Relaxed structures from a DFT study of the gas-phase ligand exchange IrCl(CO)3 + Al(CH3)3 → Ir(CH3)(CO)3 + Al(CH3)2Cl

They can include metastable forms and fragments. Learned potentials proposed many of the starting structures.

A free molecule (4 C, 3 H, 1 Ir and 3 O atoms, singlet), relaxed in ωB97X-D3(BJ):
11
pbc="F F F"
Ir 0.205 0.326 0.351
C -0.636 -1.061 -1.041
H -1.628 -1.384 -0.68
H -0.037 -1.969 -1.204
H -0.784 -0.589 -2.028
C 1.615 -0.973 0.582
O 2.426 -1.762 0.671
C 0.931 1.566 1.614
O 1.363 2.304 2.372
C -1.286 1.455 -0.149
O -2.168 2.085 -0.487

The products' complex (1 Al, 6 C, 1 Cl, 9 H, 1 Ir and 3 O atoms, singlet), relaxed in ωB97X-D3(BJ):
21
pbc="F F F"
Ir -0.107 1.483 -0.003
C -1.888 1.47 -0.805
O -2.889 1.45 -1.33
C -0.739 1.862 1.8
O -1.08 2.133 2.848
C 1.751 1.311 0.514
O 2.848 1.194 0.767
Cl -2.508 -0.854 1.422
Al -0.503 -1.011 0.615
C 0.845 -1.377 1.992
H 0.614 -2.354 2.454
H 0.852 -0.638 2.812
H 1.869 -1.45 1.589
C -0.471 -1.894 -1.13
H -1.236 -1.5 -1.819
H -0.682 -2.97 -0.998
H 0.509 -1.808 -1.63
C 0.601 1.247 -1.991
H -0.122 0.765 -2.664
H 1.539 0.677 -2.066
H 0.797 2.265 -2.377

The reactants' complex (1 Al, 6 C, 1 Cl, 9 H, 1 Ir and 3 O atoms, singlet), relaxed in ωB97X-D3(BJ):
21
pbc="F F F"
Ir -0.701 -0.741 1.925
C 0.335 0.599 2.903
O 0.879 1.393 3.493
C 0.069 -2.135 2.893
O 0.547 -2.99 3.478
C -1.983 -1.951 1.076
O -2.769 -2.62 0.618
Cl -1.632 1.018 0.653
Al 0.129 0.627 -1.039
C -0.235 -1.249 -1.552
H 0.131 -2 -0.83
H -1.305 -1.447 -1.741
H 0.286 -1.463 -2.504
C 1.768 0.939 0.025
H 2.617 1.082 -0.668
H 2.051 0.099 0.685
H 1.718 1.857 0.638
C -0.399 2.027 -2.31
H 0.276 2.042 -3.185
H -1.421 1.877 -2.698
H -0.362 3.035 -1.861
